Relaxed structures from a DFT study of these cases:
- an O vacancy with added H near the interface of La-doped HfO2/SiO2 on Si(001)
- an O vacancy near the interface of La-doped HfO2/SiO2 on Si(001)

They can include metastable forms and reference structures, such as a clean host or a free molecule. Learned potentials proposed many of the starting structures, and made any amorphous part.

A periodic cell (H5Hf29La4O128Si122, net moment 1 μB), relaxed in r2SCAN:
288
Lattice="10.8885 0 0 0 10.8885 0 -0.2157 0.2866 38.3443" pbc="T T T"
Si 7.368 1.508 0.151
Si 6.433 6.6 0.345
Si 3.572 9.479 0.331
Si 9.267 3.971 0.479
Si 4.312 4.354 0.543
Si 1.659 7.026 0.468
Si 9.985 10.055 0.519
Si 0.72 0.968 0.642
Si 5.545 2.627 1.51
Si 5.332 8.323 1.541
Si 8.026 5.509 1.712
Si 0.002 8.213 1.663
Si 2.521 0.036 1.81
Si 8.262 0.093 1.793
Si 10.77 2.789 1.834
Si 2.782 5.533 1.865
Si 4.055 1.421 2.958
Si 9.453 6.882 2.999
Si 6.742 9.604 2.97
Si 6.739 4.059 3.051
Si 1.325 4.154 3.096
Si 4.09 6.985 3.125
Si 1.263 9.53 3.19
Si 9.448 1.488 3.255
Si 5.377 0.061 4.363
Si 2.707 2.771 4.393
Si 5.408 5.501 4.394
Si 10.811 5.528 4.397
Si 8.093 8.237 4.365
Si 10.818 0.056 4.503
Si 8.057 2.82 4.534
Si 2.674 8.23 4.511
Si 1.339 1.422 5.8
Si 6.69 1.411 5.808
Si 4.02 4.163 5.763
Si 9.47 4.188 5.809
Si 1.28 6.856 5.806
Si 6.774 6.856 5.765
Si 4.043 9.619 5.8
Si 9.427 9.579 5.79
Si 5.347 2.8 7.146
Si 10.832 2.797 7.126
Si 2.648 5.49 7.135
Si 5.396 8.221 7.118
Si 10.809 8.238 7.142
Si 8.077 10.938 7.136
Si 2.682 0.069 7.17
Si 8.118 5.533 7.17
Si 4.005 1.448 8.533
Si 9.447 1.424 8.475
Si 1.292 4.143 8.504
Si 6.733 4.15 8.5
Si 4.016 6.865 8.479
Si 9.469 6.895 8.527
Si 1.295 9.588 8.512
Si 6.735 9.584 8.503
Si -0.056 0.102 9.841
Si 5.394 0.083 9.845
Si 8.062 2.75 9.845
Si -0.049 5.523 9.845
Si 2.615 2.78 9.873
Si 5.37 5.515 9.851
Si 2.655 8.202 9.854
Si 8.092 8.243 9.863
Si 9.46 4.125 11.128
Si 3.993 4.135 11.194
Si 6.734 6.876 11.217
Si 4.028 9.606 11.164
Si 9.45 9.647 11.176
Si 1.268 1.446 11.274
Si 6.696 1.427 11.284
Si 1.314 6.837 11.255
Si 8.095 5.427 12.474
Si -0.07 8.286 12.486
Si 5.377 8.279 12.537
Si 2.699 10.951 12.544
Si 5.254 2.778 12.624
Si 10.759 2.843 12.586
Si 2.663 5.42 12.618
Si 8.121 10.974 12.599
Si 9.476 6.831 13.733
Si 6.69 4.146 13.886
Si 4.041 6.875 13.864
Si 1.305 9.628 13.864
Si 6.749 9.613 13.948
Si 9.414 1.507 13.992
Si 3.889 1.421 14.087
Si 1.281 4.06 14.057
Si 0.306 0.466 15.08
Si 0.213 5.857 15.109
Si 7.915 7.903 15.065
Si 2.47 8.034 15.129
Si 5.629 5.779 15.183
Si 5.601 0.306 15.275
Si 7.75 2.611 15.299
Si 1.966 2.173 15.394
O 1.332 6.954 15.611
O 6.792 6.863 15.675
O 6.681 1.446 15.782
O 8.845 8.37 16.35
H 5.029 5.204 16.418
H -0.091 10.865 16.421
O 10.41 5.448 16.543
O 3.168 8.557 16.535
O 8.195 3.412 16.675
O 5.016 10.497 16.656
O 2.001 2.352 17.092
Si 3.768 9.786 17.367
O 2.596 10.811 17.728
Si 8.868 8.318 17.935
Si 10.466 5.637 18.115
Si 8.103 3.97 18.173
Si 1.877 1.253 18.292
O 7.2 5.312 18.359
O 9.392 9.743 18.448
O 7.394 7.992 18.522
O 9.838 7.112 18.572
O 0.336 0.834 18.667
O 9.575 4.425 18.716
O 1.059 5.6 18.766
O 4.289 9.212 18.823
O 7.465 2.821 19.101
O 5.146 6.707 19.068
Si 6.77 6.636 19.174
Si 10.248 10.691 19.434
O 2.556 1.69 19.711
Si 4.225 7.85 19.727
O 5.644 1.008 19.869
O 2.748 7.232 20
O 3.141 4.658 20.133
Si 1.994 5.79 20.057
Si 6.493 2.304 20.264
O 0.232 9.579 20.295
O 9.283 0.582 20.441
O 5.533 3.601 20.675
O 7.219 6.673 20.738
O 2.777 9.909 20.895
O 5.016 8.446 21.037
Hf 4.676 10.577 20.991
O 0.549 3.115 21.264
Si 4.202 4.309 21.302
O 1.009 5.696 21.38
La 9.867 7.419 21.416
Si 1.322 9.805 21.512
Hf 2.091 1.96 21.621
O 7.365 2.11 21.627
O 9.442 5.006 21.623
O 8.399 9.165 21.657
Si 0.02 4.444 21.969
Hf 8.256 0.285 22.088
O 4.812 5.594 22.075
O 0.993 0.345 22.257
O 3.88 0.912 22.316
Hf 6.7 8.291 22.301
O 6.237 10.39 22.303
O 3.417 3.399 22.382
La 7.252 4.605 22.447
O 0.997 8.596 22.49
O 7.701 6.787 23.169
O 9.508 0.574 23.539
O 0.053 4.2 23.561
O 10.133 7.375 23.724
O 2.542 6.846 23.808
O 5.219 8.13 23.847
Hf 4.399 6.376 23.929
O 1.939 1.974 23.966
O 5.776 2.493 24.082
Hf 3.968 1.727 24.16
O 7.501 9.112 24.337
Hf 0.38 0.811 24.429
O 6.066 5.104 24.448
Hf 1.012 7.923 24.484
Hf 8.565 7.457 24.938
O 1.288 9.987 24.998
O 4.121 10.801 25.055
Hf 5.825 9.692 25.297
Hf 10.67 4.318 25.496
O 0.683 6.095 25.516
O 8.917 5.453 25.564
O 10.391 2.176 25.704
Hf 5.981 3.61 25.761
O 4.118 5.923 25.9
O 4.185 2.648 26.19
O 9.832 8.454 26.181
O 2.144 7.98 26.349
O 7.69 2.893 26.371
O 4.751 8.639 26.606
Hf 2.767 9.868 26.58
O 6.688 10.837 26.673
O 1.473 4.053 26.813
Hf 2.256 5.99 26.766
O 7.361 7.385 26.794
O 1.822 0.805 27.015
O 6.295 5.007 27.332
Hf 9.171 1.981 27.404
Hf 5.359 6.822 27.376
O 9.826 4.113 27.539
Hf 8.261 5.497 27.548
O 9.726 10.924 27.682
Hf 3.3 1.875 27.858
O 4.147 10.879 27.937
Hf 9.063 8.81 27.974
O 3.774 5.824 28.365
O 1.087 6.145 28.438
O 1.842 9.543 28.491
Hf 6.22 0.33 28.555
O 9.241 6.853 28.644
O -0.084 2.172 28.759
Hf 0.582 4.095 28.755
H 3.177 4.299 28.844
O 7.671 1.79 28.948
Hf 0.468 11.086 29.006
O 5.096 2.111 29.088
O 2.64 3.505 29.12
O 7.486 9.607 29.057
O 5.802 7.207 29.31
O 8.024 4.698 29.445
O 10.451 9.18 29.415
O 2.39 0.981 29.641
Hf 1.218 7.738 29.742
O 3.295 8 29.842
Hf 3.293 10.026 30.05
Hf 6.757 3.29 30.162
O 5.302 10.212 30.163
Hf 4.206 6.192 30.323
O 5.141 4.414 30.542
O -0.021 4.654 30.636
Hf 6.52 8.629 30.659
O 2.23 5.789 30.853
Hf 9.116 5.896 30.864
O 8.159 7.626 30.903
O 0.013 0.526 31.046
O -0.148 7.172 31.022
O 1.574 9.205 31.247
La 3.679 2.296 31.263
O 6.166 1.989 31.676
O 1.242 2.908 31.681
O 7.921 4.218 31.841
Si 1.405 4.672 31.802
O 5.185 7.443 31.788
La 9.837 9.03 31.95
O 3.406 10.862 31.927
Si 0.127 1.757 32.1
O 9.501 2.277 32.228
O 7.288 9.589 32.458
O 3.012 4.283 32.553
O 9.288 6.463 32.92
Si 8.573 3.324 33.043
O 0.731 5.242 33.139
Hf 2.344 9.66 33.146
Si 6.103 1.946 33.309
Si 4.705 7.422 33.364
O 3.168 7.892 33.399
O 0.602 1.285 33.599
O 4.89 3.022 33.631
O 4.876 5.838 33.743
O 5.816 0.443 33.818
Si 4.035 4.438 33.812
O 7.473 2.516 33.907
Si 10.206 5.565 33.879
O 0.338 9.71 33.866
Si 6.546 9.853 33.896
O 9.45 4.141 34.096
O 5.576 8.553 34.13
O 3.12 10.638 34.664
Si 0.088 11.097 34.749
O 9.467 0.567 35.2
O 3.304 4.454 35.21
O 7.489 9.89 35.209
O 10.529 6.167 35.324
Si 2.66 0.418 36.049
O 2.795 2.033 35.988
O 1.034 11.03 36.048
Si 8.316 10.851 36.238
Si 2.533 3.585 36.336
O 0.989 4.076 36.305
Si 0.125 5.412 36.681
O 7.301 0.997 36.998
O 9.141 10.004 37.339
O 3.491 10.661 37.277
H 6.85 7.409 37.447
O 9.722 4.977 37.519
O 0.994 6.498 37.47
H 0.883 1.794 37.667
O 3.181 3.931 37.742
O 8.049 3.123 38.191
O 5.103 5.751 38.2
O 2.427 8.489 38.226

A periodic cell (H5Hf29La4O128Si122, charge +1), relaxed in r2SCAN:
288
Lattice="10.8885 0 0 0 10.8885 0 -0.2157 0.2866 38.3443" pbc="T T T"
Si 7.339 1.512 0.149
Si 6.431 6.617 0.323
Si 3.556 9.489 0.286
Si 1.64 7.03 0.447
Si 9.238 3.979 0.464
Si 4.301 4.365 0.492
Si 9.947 10.047 0.502
Si 0.686 0.97 0.608
Si 5.521 2.639 1.489
Si 5.319 8.337 1.514
Si 8.007 5.518 1.705
Si 10.876 8.217 1.651
Si 2.501 0.047 1.771
Si 8.245 0.101 1.791
Si 10.753 2.794 1.81
Si 2.772 5.532 1.834
Si 4.035 1.426 2.933
Si 6.719 4.065 3.035
Si 9.442 6.885 2.987
Si 6.728 9.606 2.956
Si 1.315 4.156 3.069
Si 4.08 6.988 3.093
Si 9.44 1.495 3.24
Si 1.256 9.541 3.164
Si 5.364 0.068 4.345
Si 2.696 2.778 4.378
Si 5.396 5.511 4.383
Si 10.806 5.53 4.382
Si 8.083 8.242 4.355
Si 10.814 0.064 4.493
Si 8.047 2.826 4.52
Si 2.666 8.237 4.488
Si 4.012 4.168 5.75
Si 1.335 1.428 5.789
Si 6.683 1.414 5.792
Si 9.466 4.19 5.795
Si 1.277 6.86 5.788
Si 6.768 6.86 5.755
Si 4.037 9.622 5.783
Si 9.422 9.583 5.777
Si 8.075 0.056 7.129
Si 5.346 2.805 7.138
Si 10.829 2.802 7.122
Si 2.645 5.497 7.129
Si 5.392 8.228 7.113
Si 10.808 8.242 7.134
Si 2.682 0.072 7.163
Si 8.117 5.535 7.163
Si 9.448 1.427 8.471
Si 4.007 1.45 8.524
Si 1.293 4.149 8.499
Si 6.735 4.152 8.495
Si 4.018 6.868 8.475
Si 9.471 6.897 8.519
Si 1.297 9.591 8.504
Si 6.735 9.59 8.498
Si -0.054 0.102 9.842
Si 5.397 0.09 9.85
Si 2.623 2.787 9.874
Si 8.068 2.757 9.852
Si -0.048 5.528 9.852
Si 5.373 5.516 9.854
Si 2.661 8.209 9.86
Si 8.097 8.248 9.864
Si 9.467 4.128 11.14
Si 4.003 4.137 11.202
Si 6.742 6.876 11.218
Si 4.038 9.61 11.172
Si 9.457 9.646 11.18
Si 1.278 1.446 11.27
Si 6.704 1.432 11.291
Si 1.32 6.841 11.259
Si 8.103 5.431 12.496
Si -0.066 8.287 12.504
Si 5.266 2.785 12.646
Si 10.771 2.844 12.601
Si 2.677 5.423 12.632
Si 5.393 8.283 12.552
Si 2.708 10.954 12.557
Si 8.134 10.976 12.611
Si 9.487 6.829 13.757
Si 6.703 4.151 13.915
Si 4.057 6.878 13.874
Si 1.308 9.636 13.874
Si 9.43 1.505 14.006
Si 6.771 9.613 13.964
Si 3.907 1.417 14.104
Si 1.297 4.06 14.072
Si 0.316 0.465 15.109
Si 0.229 5.852 15.134
Si 7.942 7.912 15.104
Si 2.488 8.046 15.136
Si 5.64 5.788 15.214
Si 5.62 0.301 15.297
Si 7.775 2.615 15.329
Si 1.985 2.173 15.429
O 1.351 6.958 15.592
O 6.805 6.874 15.684
O 6.7 1.447 15.781
H 5.037 5.22 16.448
O 8.884 8.371 16.373
H -0.084 10.863 16.446
O 3.187 8.567 16.526
O 10.457 5.443 16.57
O 8.23 3.406 16.696
O 5.047 10.483 16.664
O 2.031 2.35 17.108
Si 3.798 9.776 17.389
O 2.635 10.817 17.723
Si 8.914 8.314 17.967
Si 10.521 5.63 18.149
Si 8.155 3.956 18.207
Si 1.916 1.248 18.322
O 7.251 5.297 18.378
O 7.438 7.975 18.526
O 9.436 9.739 18.477
O 9.889 7.106 18.585
O 0.37 0.829 18.663
O 9.633 4.406 18.727
O 1.118 5.596 18.788
O 4.328 9.175 18.811
O 7.533 2.794 19.125
O 5.2 6.69 19.094
Si 6.823 6.623 19.2
Si 10.304 10.684 19.464
O 2.596 1.681 19.729
Si 4.284 7.842 19.753
O 5.74 0.961 19.906
O 2.811 7.217 20.032
Si 2.057 5.775 20.088
O 3.207 4.645 20.152
Si 6.57 2.272 20.299
O 0.318 9.573 20.289
O 9.359 0.572 20.487
O 5.594 3.557 20.69
O 7.291 6.668 20.753
O 2.871 9.891 20.903
O 5.105 8.45 21.04
Hf 4.755 10.577 21.066
O 0.595 3.102 21.259
Si 4.274 4.288 21.317
O 1.065 5.674 21.4
La 9.942 7.416 21.448
Si 1.408 9.784 21.512
O 9.497 5.008 21.592
Hf 2.133 1.955 21.655
O 7.442 2.092 21.663
O 8.459 9.168 21.666
Si 0.06 4.424 21.97
Hf 8.343 0.274 22.149
O 4.918 5.568 22.07
O 1.079 0.311 22.27
O 3.941 0.934 22.336
Hf 6.781 8.271 22.319
O 3.478 3.405 22.41
O 6.297 10.38 22.41
La 7.337 4.588 22.469
O 1.087 8.546 22.455
O 7.791 6.778 23.179
O 9.612 0.549 23.581
O 0.045 4.169 23.558
O 2.629 6.78 23.726
O 10.213 7.393 23.752
O 5.282 8.12 23.837
O 1.967 1.993 23.944
Hf 4.484 6.354 23.917
O 5.841 2.48 24.137
Hf 4.006 1.76 24.191
Hf 1.139 7.859 24.45
O 7.576 9.094 24.366
Hf 0.481 0.792 24.509
O 6.158 5.101 24.457
Hf 8.647 7.45 24.965
O 1.343 9.908 24.954
O 4.13 10.81 25.014
Hf 5.86 9.739 25.216
Hf 10.743 4.29 25.511
O 0.788 6.043 25.49
O 8.992 5.442 25.558
O 10.387 2.156 25.72
Hf 5.997 3.642 25.792
O 4.194 5.903 25.879
O 4.198 2.697 26.182
O 2.256 7.94 26.315
O 9.866 8.428 26.257
O 7.715 3.019 26.52
Hf 2.774 9.882 26.544
O 4.842 8.694 26.573
O 6.655 10.924 26.61
O 1.871 0.88 26.725
O 1.575 3.98 26.814
Hf 2.339 5.944 26.784
O 7.445 7.365 26.836
Hf 9.217 1.972 27.41
O 6.301 5.039 27.363
Hf 5.411 6.875 27.355
O 9.927 4.094 27.524
Hf 8.297 5.396 27.517
O 9.686 10.895 27.72
Hf 3.159 1.984 27.792
O 4.054 10.915 27.938
Hf 8.996 8.75 27.987
O 3.813 5.93 28.317
O 1.095 6.129 28.409
O 1.698 9.582 28.413
Hf 6.138 0.321 28.489
O 9.226 6.768 28.699
O -0.121 2.137 28.797
Hf 0.7 4.059 28.795
O 7.675 1.692 28.994
O 5.108 2.145 29.03
O 7.399 9.594 29.008
Hf 0.334 11.046 29.143
O 2.563 3.396 29.178
O 5.752 7.272 29.307
H 4.681 4.145 29.399
O 8.065 4.567 29.412
O 10.32 9.152 29.492
O 2.266 0.929 29.581
Hf 1.089 7.749 29.678
O 3.186 8.032 29.722
Hf 3.221 10.048 29.965
Hf 6.827 3.148 30.109
O 5.23 10.226 30.132
O 5.09 4.416 30.246
Hf 4.055 6.327 30.254
O -0.034 4.636 30.645
Hf 6.473 8.66 30.635
O 2.149 5.86 30.85
Hf 9.078 5.88 30.793
O 8.077 7.594 30.907
O 10.689 7.144 31.014
O -0.071 0.515 31.157
La 3.555 2.265 31.19
O 1.519 9.209 31.185
O 6.081 2.024 31.666
O 1.189 2.904 31.757
O 7.83 4.247 31.826
Si 1.349 4.693 31.784
O 5.086 7.473 31.752
O 3.329 10.877 31.866
La 9.745 8.938 32.027
Si 0.046 1.782 32.166
O 9.424 2.328 32.232
O 3.007 4.327 32.447
O 7.238 9.603 32.46
O 9.267 6.506 32.913
Si 8.487 3.374 33.041
O 0.701 5.24 33.149
Hf 2.272 9.677 33.085
Si 6.024 1.973 33.299
Si 4.624 7.444 33.334
O 3.087 7.912 33.377
O 4.814 3.043 33.627
O 0.505 1.332 33.673
O 4.807 5.86 33.724
O 5.755 0.463 33.806
Si 3.964 4.459 33.761
O 7.391 2.552 33.9
Si 10.17 5.587 33.864
O 0.292 9.727 33.865
Si 6.475 9.869 33.884
O 9.369 4.189 34.092
O 5.497 8.572 34.103
O 3.049 10.663 34.611
Si 0.032 11.092 34.773
O 3.165 4.463 35.123
O 9.41 0.541 35.235
O 7.401 9.891 35.215
O 10.503 6.179 35.317
Si 2.615 0.416 36.012
O 2.741 2.034 35.983
O 0.993 11.008 36.066
Si 8.245 10.83 36.244
Si 2.479 3.591 36.296
O 0.931 4.066 36.343
Si 0.083 5.421 36.671
O 7.247 0.989 37.014
O 3.47 10.654 37.23
H 6.861 7.423 37.433
O 9.06 9.975 37.354
O 9.672 5.011 37.514
O 0.959 6.503 37.464
H 0.838 1.805 37.637
O 3.199 3.963 37.666
O 8.024 3.123 38.189
O 5.104 5.768 38.184
O 2.413 8.49 38.212

A periodic cell (H5Hf29La4O128Si122, charge +1), relaxed in r2SCAN:
288
Lattice="10.8885 0 0 0 10.8885 0 -0.2157 0.2866 38.3443" pbc="T T T"
Si 7.371 1.509 0.133
Si 6.454 6.623 0.328
Si 3.579 9.484 0.308
Si 1.661 7.028 0.443
Si 9.264 3.983 0.459
Si 4.326 4.369 0.493
Si 9.981 10.05 0.504
Si 0.713 0.971 0.612
Si 5.542 2.635 1.48
Si 5.337 8.333 1.527
Si 8.03 5.519 1.703
Si 0.008 8.214 1.65
Si 2.518 0.045 1.783
Si 8.265 0.098 1.782
Si 10.771 2.794 1.809
Si 2.79 5.531 1.833
Si 4.052 1.43 2.932
Si 6.734 4.066 3.028
Si 9.457 6.888 2.986
Si 6.745 9.611 2.956
Si 1.329 4.158 3.068
Si 4.091 6.987 3.098
Si 9.451 1.496 3.234
Si 1.267 9.541 3.169
Si 5.376 0.071 4.344
Si 2.708 2.778 4.375
Si 5.407 5.508 4.381
Si 10.817 5.531 4.381
Si 8.095 8.243 4.354
Si 10.82 0.064 4.492
Si 8.057 2.826 4.515
Si 2.676 8.236 4.492
Si 4.02 4.169 5.748
Si 1.342 1.429 5.785
Si 6.691 1.417 5.79
Si 9.472 4.192 5.791
Si 1.283 6.861 5.789
Si 6.776 6.861 5.751
Si 4.046 9.624 5.781
Si 9.428 9.585 5.777
Si 8.078 0.056 7.128
Si 5.349 2.805 7.136
Si 10.832 2.802 7.118
Si 2.649 5.496 7.128
Si 5.396 8.228 7.11
Si 10.811 8.242 7.133
Si 2.685 0.072 7.159
Si 8.121 5.535 7.159
Si 9.449 1.429 8.468
Si 4.007 1.452 8.522
Si 1.293 4.149 8.496
Si 6.735 4.154 8.491
Si 4.018 6.87 8.472
Si 9.47 6.899 8.517
Si 1.298 9.593 8.501
Si 6.735 9.591 8.495
Si -0.056 0.103 9.839
Si 5.394 0.089 9.847
Si 8.065 2.757 9.848
Si -0.051 5.528 9.847
Si 2.619 2.787 9.871
Si 5.37 5.516 9.851
Si 2.658 8.21 9.856
Si 8.093 8.248 9.861
Si 9.462 4.128 11.134
Si 3.995 4.139 11.199
Si 6.734 6.878 11.214
Si 4.03 9.612 11.169
Si 9.452 9.649 11.175
Si 1.272 1.448 11.268
Si 6.697 1.433 11.286
Si 1.314 6.843 11.254
Si 8.094 5.43 12.488
Si 5.38 8.282 12.548
Si 10.813 8.288 12.497
Si 5.255 2.784 12.639
Si 10.761 2.844 12.597
Si 2.665 5.425 12.628
Si 2.699 10.955 12.556
Si 8.126 10.977 12.606
Si 9.474 6.832 13.747
Si 6.689 4.151 13.903
Si 4.04 6.881 13.873
Si 1.295 9.636 13.87
Si 9.417 1.507 14.003
Si 6.756 9.616 13.954
Si 3.893 1.422 14.104
Si 1.282 4.064 14.068
Si 0.303 0.466 15.104
Si 0.209 5.854 15.129
Si 7.92 7.909 15.088
Si 2.467 8.046 15.137
Si 5.623 5.784 15.204
Si 5.606 0.302 15.29
Si 7.756 2.618 15.321
Si 1.965 2.178 15.427
O 1.331 6.957 15.596
O 6.786 6.872 15.672
O 6.686 1.447 15.776
H 5.022 5.212 16.437
O 8.855 8.365 16.362
H -0.093 10.865 16.443
O 3.159 8.575 16.53
O 10.419 5.442 16.558
O 8.199 3.416 16.688
O 5.032 10.481 16.656
O 1.991 2.361 17.108
Si 3.776 9.789 17.38
O 2.621 10.84 17.713
Si 8.879 8.313 17.954
Si 10.479 5.629 18.136
Si 8.106 3.971 18.195
Si 1.887 1.258 18.32
O 7.211 5.318 18.36
O 7.404 7.988 18.527
O 9.412 9.737 18.451
O 9.849 7.104 18.577
O 0.351 0.816 18.674
O 9.585 4.413 18.724
O 1.077 5.593 18.768
O 4.294 9.197 18.813
O 7.457 2.819 19.105
O 5.156 6.706 19.082
Si 6.779 6.635 19.194
Si 10.258 10.682 19.453
O 2.562 1.703 19.727
Si 4.235 7.852 19.74
O 5.655 1.005 19.896
O 2.757 7.233 20.007
Si 2.003 5.792 20.072
O 3.15 4.661 20.159
Si 6.496 2.31 20.286
O 0.239 9.564 20.311
O 9.286 0.577 20.444
O 5.541 3.607 20.699
O 7.234 6.669 20.751
O 2.794 9.924 20.872
O 5.032 8.46 21.039
Hf 4.686 10.591 21.038
O 0.552 3.122 21.257
Si 4.211 4.32 21.332
O 1.005 5.703 21.38
La 9.866 7.423 21.426
Si 1.349 9.796 21.514
Hf 2.086 1.966 21.65
O 7.378 2.116 21.639
O 9.441 5.013 21.62
O 8.382 9.164 21.655
Si 0.018 4.446 21.969
Hf 8.254 0.282 22.097
O 4.82 5.608 22.098
O 1.001 0.331 22.253
O 3.877 0.925 22.34
Hf 6.697 8.282 22.327
O 3.431 3.406 22.413
O 6.233 10.394 22.368
La 7.262 4.598 22.487
O 1.076 8.564 22.481
O 7.681 6.773 23.196
O 9.507 0.561 23.535
O 0.053 4.202 23.556
O 10.119 7.442 23.712
O 5.18 8.15 23.836
O 2.517 6.742 23.897
O 1.919 1.982 23.954
Hf 4.405 6.379 23.968
O 5.805 2.455 24.129
Hf 3.958 1.766 24.188
Hf 0.372 0.813 24.442
O 7.49 9.088 24.354
O 6.027 5.079 24.471
Hf 1.012 7.936 24.48
Hf 8.573 7.45 24.959
O 1.265 9.986 24.987
O 4.077 10.831 25.051
Hf 5.812 9.753 25.252
Hf 10.669 4.296 25.5
O 8.899 5.431 25.528
O 0.603 6.13 25.53
O 10.36 2.157 25.703
Hf 5.988 3.598 25.796
O 4.153 6.016 25.967
O 4.171 2.688 26.197
O 9.828 8.444 26.207
O 2.156 8.005 26.324
O 7.721 3.002 26.477
O 4.811 8.687 26.596
Hf 2.75 9.902 26.588
O 6.657 10.915 26.623
O 1.508 4.055 26.726
Hf 2.222 6.009 26.678
O 7.382 7.35 26.815
O 1.804 0.818 26.993
O 6.264 5.024 27.349
Hf 9.194 1.972 27.45
Hf 5.439 6.903 27.392
O 9.893 4.097 27.522
Hf 8.27 5.401 27.521
O 9.719 10.901 27.713
Hf 3.256 1.913 27.874
O 4.119 10.864 27.947
Hf 9.075 8.772 28.007
H 3.989 4.753 28.353
O 3.824 5.707 28.392
O 1.135 6.136 28.381
Hf 6.192 0.311 28.524
O 1.801 9.521 28.48
O 9.237 6.782 28.644
Hf 0.713 4.054 28.743
O -0.103 2.151 28.791
O 7.662 1.734 28.957
O 7.444 9.55 29
O 5.098 2.104 29.058
O 2.571 3.383 29.107
Hf 0.452 11.067 29.054
O 8.053 4.615 29.412
O 5.785 7.17 29.355
O 10.431 9.162 29.465
O 2.382 0.893 29.648
Hf 1.222 7.7 29.706
O 3.321 7.919 29.675
Hf 3.297 9.971 30.026
Hf 6.758 3.251 30.139
O 5.303 10.188 30.154
Hf 4.183 6.171 30.433
O 5.163 4.422 30.486
O 0.014 4.621 30.611
Hf 6.519 8.613 30.649
O 2.18 5.861 30.83
Hf 9.125 5.864 30.794
O 8.148 7.591 30.89
O -0.157 7.131 30.985
O 0.059 0.498 31.108
La 3.645 2.291 31.187
O 1.653 9.109 31.233
O 6.141 1.984 31.66
O 1.265 2.912 31.752
O 7.929 4.209 31.816
Si 1.39 4.687 31.766
O 5.14 7.462 31.813
O 3.415 10.836 31.907
La 9.833 8.943 31.984
Si 0.144 1.753 32.139
O 9.513 2.265 32.239
O 3.08 4.381 32.436
O 7.288 9.567 32.455
O 9.307 6.476 32.896
Si 8.572 3.323 33.025
O 0.746 5.239 33.128
Hf 2.358 9.658 33.131
Si 6.085 1.949 33.289
Si 4.699 7.429 33.407
O 3.163 7.889 33.464
O 0.612 1.3 33.647
O 4.87 3.024 33.619
O 5.821 0.444 33.812
Si 4.032 4.447 33.762
O 4.891 5.841 33.773
O 7.457 2.526 33.885
Si 10.213 5.565 33.85
O 0.352 9.711 33.863
Si 6.548 9.856 33.887
O 9.443 4.151 34.078
O 5.584 8.557 34.153
O 3.133 10.649 34.65
Si 0.103 11.085 34.76
O 3.202 4.437 35.107
O 9.487 0.561 35.225
O 7.496 9.892 35.201
O 10.536 6.164 35.303
Si 2.67 0.411 36.035
O 2.785 2.028 36.007
O 1.05 10.997 36.065
Si 8.319 10.846 36.228
Si 2.515 3.588 36.293
O 0.966 4.063 36.338
Si 0.114 5.417 36.662
O 7.307 0.995 36.996
O 9.122 9.988 37.345
O 3.515 10.661 37.266
H 6.88 7.439 37.44
O 9.704 5.007 37.509
O 0.982 6.505 37.456
H 0.86 1.799 37.636
O 3.226 3.98 37.661
O 8.044 3.131 38.187
O 5.128 5.774 38.188
O 2.434 8.491 38.218
